Relaxed structures from a DFT study of Cd on Ir's site at the top of the slip by 1/6[11-2] on (111) in Ir (Fm-3m)

They can include metastable forms and reference structures, such as a clean host or a free molecule. Learned potentials proposed many of the starting structures, and made any amorphous part.

A guest at one site (CdIr119), relaxed in r2SCAN with the slip held:
120
Lattice="8.1569 -4.7094 0 0 9.4187 0 -0.571 1.2401 22.2693" pbc="T T T"
Ir 5.439 -1.571 1.073
Ir 1.36 0.785 1.072
Ir 4.078 0.785 1.073
Ir 6.798 0.784 1.074
Ir -0.001 3.139 1.073
Ir 2.718 3.14 1.075
Ir 5.439 3.139 1.073
Ir 1.359 5.496 1.073
Ir 4.079 5.495 1.072
Ir 6.797 5.494 1.073
Ir -0.001 7.849 1.071
Ir 2.719 7.849 1.074
Ir 4.077 -0.785 3.288
Ir 6.794 -0.783 3.299
Ir 0.001 1.571 3.287
Ir 2.719 1.569 3.295
Ir 5.437 1.571 3.285
Ir 1.359 3.924 3.287
Ir 4.079 3.924 3.286
Ir 6.801 3.926 3.297
Ir 0 6.279 3.29
Ir 2.719 6.276 3.299
Ir 5.438 6.278 3.288
Ir 1.361 8.633 3.287
Ir 6.799 -2.359 5.512
Ir 2.72 0 5.513
Ir 5.445 -0.001 5.502
Ir 6.795 2.349 5.508
Ir 1.359 2.356 5.514
Ir 4.08 2.355 5.511
Ir 0.005 4.708 5.51
Ir 2.721 4.715 5.502
Ir 5.433 4.711 5.509
Ir 1.357 7.067 5.512
Ir 4.079 7.07 5.509
Ir -0.01 9.413 5.495
Ir 5.439 -1.568 7.725
Ir 1.338 0.773 7.687
Ir 4.095 0.776 7.706
Ir 6.799 0.783 7.723
Ir 0.012 3.135 7.741
Ir 5.425 3.133 7.738
Ir 2.719 3.16 7.705
Ir 1.363 5.494 7.725
Ir 4.079 5.496 7.723
Ir 6.798 5.491 7.724
Ir -0.002 7.85 7.724
Ir 2.72 7.862 7.741
Ir 4.094 -0.838 9.941
Ir 6.789 -0.781 9.935
Ir -0.044 1.576 9.928
Ir 5.487 1.57 9.941
Ir 6.8 3.925 9.932
Ir 1.321 3.964 9.94
Ir 4.103 3.966 9.941
Ir 0.003 6.28 9.932
Ir 2.718 6.269 9.933
Ir 5.441 6.284 9.931
Ir 1.345 8.594 9.93
Cd 2.727 1.575 10.007
Ir 0.799 0.462 12.239
Ir 4.866 -1.905 12.268
Ir 7.591 -1.898 12.259
Ir 3.54 0.411 12.334
Ir 6.223 0.46 12.266
Ir 4.846 2.798 12.255
Ir 7.584 2.811 12.258
Ir 2.127 2.86 12.333
Ir 0.783 5.165 12.269
Ir 3.51 5.161 12.264
Ir 6.227 5.162 12.259
Ir 2.15 7.524 12.259
Ir 7.587 -3.47 14.463
Ir 3.507 -1.124 14.49
Ir 6.226 -1.119 14.471
Ir 2.148 1.239 14.463
Ir 4.875 1.244 14.483
Ir 7.582 1.242 14.472
Ir 0.782 3.599 14.492
Ir 3.513 3.598 14.483
Ir 6.226 3.595 14.468
Ir 4.868 5.946 14.472
Ir 2.145 5.952 14.47
Ir 0.788 8.307 14.463
Ir 6.228 -2.687 16.686
Ir 2.146 -0.33 16.688
Ir 4.869 -0.33 16.692
Ir 7.586 -0.33 16.683
Ir 0.788 2.024 16.689
Ir 3.506 2.025 16.688
Ir 6.227 2.027 16.692
Ir 2.149 4.381 16.693
Ir 4.87 4.38 16.691
Ir 7.585 4.379 16.684
Ir 0.788 6.736 16.686
Ir 3.506 6.735 16.684
Ir 4.867 -1.901 18.905
Ir 7.584 -1.898 18.906
Ir 0.788 0.455 18.904
Ir 3.508 0.454 18.908
Ir 6.225 0.457 18.912
Ir 2.149 2.81 18.908
Ir 4.868 2.81 18.905
Ir 7.587 2.81 18.908
Ir 0.787 5.165 18.906
Ir 3.508 5.163 18.91
Ir 6.227 5.165 18.91
Ir 2.148 7.519 18.909
Ir 7.586 -3.469 21.125
Ir 3.508 -1.115 21.126
Ir 6.227 -1.115 21.124
Ir 2.147 1.241 21.122
Ir 4.865 1.241 21.128
Ir 7.587 1.241 21.125
Ir 0.79 3.595 21.123
Ir 3.506 3.593 21.124
Ir 6.226 3.595 21.125
Ir 2.147 5.949 21.124
Ir 4.867 5.951 21.126
Ir 0.789 8.303 21.126

A guest at one site (CdIr119), relaxed in r2SCAN with the slip held:
120
Lattice="8.1569 -4.7094 0 0 9.4187 0 -0.571 1.2401 22.2693" pbc="T T T"
Ir 5.434 -1.568 1.078
Ir 1.359 0.785 1.073
Ir 4.079 0.786 1.066
Ir 6.798 0.785 1.072
Ir 0 3.14 1.066
Ir 2.719 3.139 1.067
Ir 5.441 3.141 1.08
Ir 1.359 5.491 1.078
Ir 4.079 5.495 1.071
Ir 6.797 5.494 1.066
Ir 0 7.848 1.066
Ir 2.718 7.848 1.066
Ir 4.085 -0.788 3.279
Ir 6.801 -0.785 3.291
Ir -0.002 1.572 3.287
Ir 2.719 1.569 3.288
Ir 5.435 1.567 3.292
Ir 1.361 3.931 3.279
Ir 4.075 3.924 3.293
Ir 6.791 3.92 3.278
Ir -0.001 6.282 3.291
Ir 2.721 6.282 3.291
Ir 5.44 6.276 3.29
Ir 1.36 8.633 3.287
Ir 6.809 -2.36 5.523
Ir 2.742 -0.013 5.473
Ir 5.438 -0.005 5.511
Ir 4.067 2.348 5.525
Ir 1.36 2.384 5.472
Ir 6.797 2.353 5.511
Ir 0.002 4.71 5.513
Ir 2.716 4.713 5.511
Ir 5.437 4.709 5.511
Ir 1.361 7.076 5.523
Ir 4.08 7.066 5.513
Ir -0.026 9.403 5.467
Ir 5.44 -1.569 7.737
Cd 1.352 0.781 7.739
Ir 4.119 0.785 7.737
Ir 6.797 0.784 7.73
Ir 5.439 3.14 7.731
Ir -0.013 3.174 7.737
Ir 2.74 3.174 7.736
Ir 1.361 5.496 7.736
Ir 4.077 5.494 7.729
Ir 6.753 5.493 7.729
Ir -0.023 7.811 7.729
Ir 2.742 7.82 7.74
Ir 4.063 -0.771 9.936
Ir 6.797 -0.788 9.945
Ir 5.446 1.573 9.939
Ir 1.364 3.905 9.935
Ir 4.087 3.932 9.939
Ir 6.807 3.93 9.921
Ir -0.007 6.274 9.938
Ir 2.716 6.28 9.946
Ir 5.431 6.277 9.936
Ir -0.029 1.58 9.996
Ir 2.754 1.592 9.996
Ir 1.355 8.603 9.996
Ir 4.867 -1.896 12.263
Ir 7.583 -1.895 12.282
Ir 3.509 0.445 12.279
Ir 0.798 0.462 12.267
Ir 6.222 0.46 12.265
Ir 2.14 2.815 12.279
Ir 4.861 2.807 12.263
Ir 7.588 2.809 12.257
Ir 0.791 5.164 12.264
Ir 3.509 5.158 12.266
Ir 6.228 5.167 12.256
Ir 2.151 7.514 12.282
Ir 7.585 -3.471 14.473
Ir 3.508 -1.118 14.477
Ir 6.226 -1.113 14.47
Ir 2.149 1.24 14.475
Ir 4.867 1.24 14.471
Ir 7.586 1.241 14.466
Ir 0.786 3.597 14.476
Ir 3.508 3.596 14.472
Ir 6.227 3.596 14.466
Ir 2.15 5.95 14.47
Ir 4.869 5.949 14.466
Ir 0.786 8.303 14.472
Ir 6.225 -2.684 16.684
Ir 2.149 -0.331 16.686
Ir 4.866 -0.328 16.689
Ir 7.585 -0.328 16.684
Ir 0.789 2.025 16.688
Ir 3.51 2.026 16.684
Ir 6.227 2.025 16.683
Ir 2.148 4.378 16.687
Ir 4.867 4.38 16.685
Ir 7.584 4.379 16.683
Ir 0.788 6.734 16.687
Ir 3.508 6.733 16.684
Ir 4.867 -1.9 18.905
Ir 7.587 -1.9 18.902
Ir 0.787 0.456 18.903
Ir 3.507 0.456 18.907
Ir 6.227 0.456 18.907
Ir 2.147 2.809 18.903
Ir 4.867 2.81 18.906
Ir 7.586 2.81 18.906
Ir 0.788 5.165 18.904
Ir 3.508 5.164 18.907
Ir 6.226 5.165 18.905
Ir 2.148 7.519 18.906
Ir 7.586 -3.469 21.122
Ir 3.509 -1.115 21.122
Ir 6.227 -1.115 21.122
Ir 2.147 1.241 21.121
Ir 4.868 1.24 21.123
Ir 7.586 1.242 21.123
Ir 0.788 3.595 21.122
Ir 3.507 3.594 21.123
Ir 6.225 3.595 21.122
Ir 4.866 5.949 21.123
Ir 2.148 5.95 21.122
Ir 0.788 8.304 21.122

A guest at one site (CdIr119), relaxed in r2SCAN with the slip held:
120
Lattice="8.1569 -4.7094 0 0 9.4187 0 -0.571 1.2401 22.2693" pbc="T T T"
Ir 5.44 -1.573 1.072
Ir 1.36 0.784 1.067
Ir 4.085 0.781 1.058
Ir 6.802 0.785 1.072
Ir -0.002 3.141 1.067
Ir 2.72 3.14 1.068
Ir 5.435 3.136 1.071
Ir 1.36 5.501 1.058
Ir 4.074 5.494 1.072
Ir 6.791 5.49 1.06
Ir -0.002 7.852 1.072
Ir 2.721 7.853 1.072
Ir -0.024 1.555 3.248
Ir 2.743 1.556 3.248
Ir 1.36 3.955 3.247
Ir 4.081 -0.784 3.292
Ir 6.808 -0.791 3.301
Ir 5.438 1.568 3.292
Ir 4.069 3.918 3.302
Ir 6.795 3.925 3.291
Ir 0.001 6.282 3.292
Ir 2.718 6.28 3.292
Ir 5.437 6.276 3.291
Ir 1.359 8.645 3.301
Ir 6.756 -2.354 5.518
Ir 2.741 -0.037 5.516
Ir 5.439 -0.001 5.518
Cd 1.358 2.354 5.512
Ir 4.119 2.354 5.518
Ir 6.797 2.355 5.519
Ir -0.022 4.746 5.515
Ir 2.739 4.744 5.517
Ir 5.437 4.709 5.517
Ir 1.359 7.065 5.518
Ir 4.08 7.064 5.518
Ir -0.02 9.384 5.518
Ir 5.438 -1.566 7.739
Ir 4.068 0.788 7.728
Ir 6.794 0.784 7.738
Ir 5.438 3.142 7.738
Ir 1.358 5.484 7.727
Ir 4.08 5.493 7.738
Ir 6.807 5.5 7.728
Ir 0.003 7.847 7.739
Ir 2.717 7.847 7.738
Ir 1.358 0.76 7.78
Ir -0.021 3.151 7.78
Ir 2.744 3.155 7.781
Ir 4.074 -0.786 9.942
Ir 2.721 1.566 9.95
Ir 5.437 1.573 9.942
Ir 6.8 3.925 9.941
Ir -0.003 6.276 9.942
Ir 2.722 6.276 9.941
Ir 5.44 6.281 9.942
Ir 6.796 -0.776 9.957
Ir -0.007 1.566 9.95
Ir 1.357 3.927 9.95
Ir 4.079 3.926 9.954
Ir 1.367 8.629 9.956
Ir 4.868 -1.901 12.264
Ir 7.585 -1.898 12.273
Ir 0.79 0.453 12.271
Ir 3.508 0.456 12.269
Ir 6.226 0.452 12.26
Ir 2.146 2.809 12.266
Ir 4.869 2.811 12.267
Ir 7.584 2.81 12.265
Ir 0.791 5.165 12.269
Ir 3.508 5.165 12.267
Ir 6.228 5.166 12.262
Ir 2.144 7.521 12.26
Ir 7.584 -3.47 14.468
Ir 3.507 -1.115 14.465
Ir 6.225 -1.114 14.47
Ir 2.15 1.24 14.47
Ir 4.867 1.241 14.47
Ir 7.585 1.24 14.466
Ir 0.79 3.596 14.471
Ir 3.509 3.595 14.467
Ir 6.227 3.595 14.467
Ir 2.149 5.949 14.468
Ir 4.865 5.95 14.47
Ir 0.789 8.304 14.471
Ir 6.227 -2.684 16.683
Ir 2.148 -0.33 16.684
Ir 4.867 -0.33 16.684
Ir 7.588 -0.33 16.681
Ir 0.787 2.025 16.681
Ir 3.507 2.026 16.685
Ir 6.227 2.025 16.684
Ir 2.147 4.379 16.683
Ir 4.867 4.379 16.684
Ir 7.586 4.379 16.684
Ir 0.788 6.735 16.683
Ir 3.508 6.735 16.683
Ir 4.866 -1.9 18.903
Ir 7.586 -1.899 18.902
Ir 0.789 0.456 18.902
Ir 3.508 0.455 18.903
Ir 6.227 0.455 18.901
Ir 2.148 2.81 18.901
Ir 4.868 2.809 18.903
Ir 7.586 2.811 18.903
Ir 0.788 5.165 18.903
Ir 3.507 5.164 18.903
Ir 6.225 5.164 18.901
Ir 2.148 7.52 18.901
Ir 7.586 -3.47 21.115
Ir 3.507 -1.115 21.121
Ir 6.226 -1.114 21.116
Ir 2.147 1.24 21.115
Ir 4.865 1.242 21.128
Ir 7.586 1.24 21.115
Ir 0.788 3.595 21.122
Ir 3.508 3.596 21.116
Ir 6.226 3.594 21.121
Ir 2.148 5.949 21.116
Ir 4.87 5.951 21.128
Ir 0.789 8.302 21.128

A guest at one site (CdIr119), relaxed in r2SCAN with the slip held:
120
Lattice="8.1569 -4.7094 0 0 9.4187 0 -0.571 1.2401 22.2693" pbc="T T T"
Ir 1.336 0.771 1.03
Ir 4.101 0.772 1.03
Ir 2.72 3.168 1.03
Ir 5.441 -1.569 1.07
Ir 6.798 0.781 1.071
Ir 0.011 3.133 1.081
Ir 5.427 3.133 1.082
Ir 1.362 5.497 1.071
Ir 4.076 5.496 1.07
Ir 6.796 5.492 1.071
Ir -0.003 7.85 1.071
Ir 2.719 7.86 1.082
Ir 4.099 -0.822 3.296
Ir 6.797 -0.785 3.295
Ir -0.043 1.57 3.295
Cd 2.72 1.571 3.298
Ir 5.482 1.57 3.295
Ir 6.798 3.925 3.295
Ir 1.337 3.961 3.295
Ir 4.1 3.961 3.295
Ir 0 6.279 3.296
Ir 2.719 6.279 3.295
Ir 5.439 6.279 3.295
Ir 1.338 8.597 3.295
Ir 6.798 -2.352 5.522
Ir 5.427 0.006 5.512
Ir 6.798 2.357 5.522
Ir -0.003 4.709 5.521
Ir 2.719 4.698 5.51
Ir 5.44 4.709 5.522
Ir 1.361 7.064 5.521
Ir 4.077 7.062 5.521
Ir 0.01 9.425 5.511
Ir 2.719 -0.03 5.564
Ir 1.336 2.369 5.564
Ir 4.101 2.368 5.565
Ir 5.434 -1.57 7.737
Ir 1.361 0.785 7.741
Ir 4.08 0.784 7.742
Ir 6.794 0.789 7.738
Ir 2.718 3.141 7.742
Ir 1.358 5.491 7.737
Ir 4.08 5.49 7.738
Ir 6.8 5.498 7.738
Ir 0.004 7.848 7.738
Ir -0.008 3.143 7.751
Ir 5.448 3.145 7.75
Ir 2.718 7.841 7.752
Ir 4.079 -0.786 9.948
Ir 6.797 -0.787 9.936
Ir 0 1.568 9.948
Ir 2.72 1.571 9.94
Ir 5.438 1.571 9.948
Ir 1.359 3.925 9.947
Ir 4.079 3.924 9.949
Ir 6.798 3.926 9.935
Ir 0.002 6.278 9.943
Ir 2.717 6.28 9.935
Ir 5.438 6.281 9.943
Ir 1.358 8.634 9.948
Ir 4.867 -1.901 12.263
Ir 7.585 -1.898 12.264
Ir 0.788 0.455 12.264
Ir 3.508 0.455 12.264
Ir 6.227 0.457 12.265
Ir 2.148 2.808 12.265
Ir 4.868 2.81 12.263
Ir 7.585 2.809 12.26
Ir 0.788 5.167 12.264
Ir 3.509 5.165 12.263
Ir 6.225 5.164 12.263
Ir 2.148 7.519 12.267
Ir 7.585 -3.469 14.467
Ir 3.507 -1.115 14.468
Ir 6.227 -1.115 14.466
Ir 2.148 1.241 14.464
Ir 4.866 1.24 14.468
Ir 7.586 1.241 14.468
Ir 0.79 3.595 14.464
Ir 3.505 3.594 14.464
Ir 6.226 3.594 14.467
Ir 2.148 5.949 14.466
Ir 4.868 5.95 14.468
Ir 0.788 8.304 14.467
Ir 6.226 -2.685 16.681
Ir 2.148 -0.33 16.68
Ir 4.868 -0.329 16.681
Ir 7.586 -0.33 16.68
Ir 0.789 2.025 16.681
Ir 3.507 2.025 16.679
Ir 6.227 2.025 16.681
Ir 2.148 4.38 16.681
Ir 4.867 4.379 16.681
Ir 7.585 4.38 16.679
Ir 0.789 6.736 16.681
Ir 3.507 6.735 16.68
Ir 4.867 -1.9 18.9
Ir 7.586 -1.899 18.896
Ir 0.788 0.454 18.896
Ir 3.507 0.455 18.895
Ir 6.224 0.457 18.908
Ir 2.148 2.811 18.902
Ir 4.867 2.811 18.896
Ir 7.586 2.809 18.901
Ir 0.788 5.164 18.895
Ir 3.508 5.164 18.896
Ir 6.229 5.166 18.908
Ir 2.148 7.517 18.908
Ir 7.579 -3.474 21.107
Ir 3.509 -1.11 21.121
Ir 6.229 -1.119 21.121
Ir 2.149 1.24 21.116
Ir 4.873 1.237 21.107
Ir 7.59 1.24 21.121
Ir 0.787 3.596 21.117
Ir 3.508 3.595 21.117
Ir 6.224 3.591 21.12
Ir 4.863 5.949 21.121
Ir 2.149 5.956 21.107
Ir 0.786 8.308 21.122

A guest at one site (CdIr119), relaxed in r2SCAN with the slip held:
120
Lattice="8.1569 -4.7094 0 0 9.4187 0 -0.571 1.2401 22.2693" pbc="T T T"
Ir 5.438 -1.57 1.076
Cd 1.36 0.785 1.076
Ir 4.121 0.785 1.075
Ir 6.797 0.784 1.075
Ir 5.438 3.14 1.076
Ir -0.022 3.176 1.075
Ir 2.74 3.175 1.075
Ir 1.36 5.494 1.075
Ir 4.078 5.494 1.075
Ir 6.755 5.495 1.076
Ir -0.021 7.813 1.076
Ir 2.741 7.812 1.077
Ir 4.067 -0.779 3.289
Ir 6.794 -0.785 3.3
Ir -0.024 1.583 3.342
Ir 2.745 1.585 3.342
Ir 5.439 1.572 3.3
Ir 1.359 3.913 3.289
Ir 4.081 3.924 3.3
Ir 6.808 3.93 3.289
Ir 0.002 6.278 3.299
Ir 2.718 6.277 3.3
Ir 5.437 6.283 3.299
Ir 1.359 8.605 3.342
Ir 6.79 -2.351 5.534
Ir 2.721 -0.001 5.525
Ir 5.436 0.003 5.521
Ir 1.36 2.355 5.525
Ir 4.085 2.359 5.535
Ir 6.801 2.355 5.521
Ir -0.002 4.706 5.52
Ir 2.721 4.706 5.521
Ir 5.441 4.713 5.521
Ir 1.359 7.057 5.534
Ir 4.074 7.065 5.521
Ir -0.001 9.418 5.525
Ir 5.44 -1.57 7.732
Ir 1.36 0.785 7.735
Ir 4.079 0.784 7.743
Ir 6.798 0.785 7.739
Ir 0.001 3.14 7.742
Ir 2.719 3.141 7.744
Ir 5.434 3.138 7.731
Ir 1.36 5.497 7.732
Ir 4.078 5.494 7.738
Ir 6.797 5.494 7.743
Ir -0.001 7.849 7.743
Ir 2.719 7.849 7.743
Ir 4.076 -0.786 9.943
Ir 6.796 -0.785 9.94
Ir 0.002 1.57 9.942
Ir 2.72 1.57 9.94
Ir 5.439 1.571 9.941
Ir 1.357 3.924 9.941
Ir 4.08 3.925 9.943
Ir 6.799 3.926 9.941
Ir 0.001 6.277 9.943
Ir 2.72 6.277 9.94
Ir 5.437 6.28 9.941
Ir 1.359 8.635 9.94
Ir 4.867 -1.9 12.261
Ir 7.587 -1.901 12.259
Ir 0.786 0.455 12.259
Ir 3.507 0.457 12.264
Ir 6.227 0.456 12.261
Ir 2.15 2.81 12.261
Ir 4.866 2.809 12.263
Ir 7.586 2.809 12.262
Ir 0.788 5.164 12.261
Ir 3.506 5.165 12.261
Ir 6.226 5.165 12.261
Ir 2.149 7.52 12.262
Ir 7.586 -3.469 14.463
Ir 3.509 -1.115 14.464
Ir 6.226 -1.115 14.464
Ir 2.148 1.241 14.463
Ir 4.868 1.239 14.465
Ir 7.586 1.241 14.465
Ir 0.789 3.594 14.463
Ir 3.508 3.596 14.465
Ir 6.225 3.595 14.463
Ir 4.866 5.949 14.464
Ir 2.148 5.951 14.463
Ir 0.789 8.304 14.463
Ir 6.227 -2.684 16.674
Ir 2.147 -0.33 16.674
Ir 4.864 -0.328 16.686
Ir 7.586 -0.33 16.673
Ir 0.789 2.025 16.681
Ir 3.508 2.026 16.674
Ir 6.226 2.025 16.679
Ir 2.148 4.38 16.674
Ir 4.869 4.381 16.686
Ir 7.586 4.379 16.674
Ir 0.789 6.732 16.686
Ir 3.507 6.734 16.678
Ir 4.869 -1.904 18.901
Ir 7.584 -1.898 18.897
Ir 0.789 0.455 18.897
Ir 3.514 0.451 18.887
Ir 6.231 0.455 18.901
Ir 2.149 2.81 18.897
Ir 4.864 2.806 18.901
Ir 7.584 2.814 18.901
Ir 0.788 5.172 18.888
Ir 3.503 5.164 18.901
Ir 6.22 5.16 18.887
Ir 2.15 7.524 18.901
Ir 7.562 -3.484 21.078
Ir 3.51 -1.114 21.12
Ir 6.238 -1.121 21.131
Ir 2.172 1.228 21.079
Ir 4.868 1.238 21.12
Ir 7.587 1.242 21.12
Ir 0.789 3.623 21.078
Ir 3.497 3.589 21.131
Ir 6.224 3.595 21.12
Ir 4.866 5.947 21.12
Ir 2.147 5.951 21.12
Ir 0.788 8.316 21.132
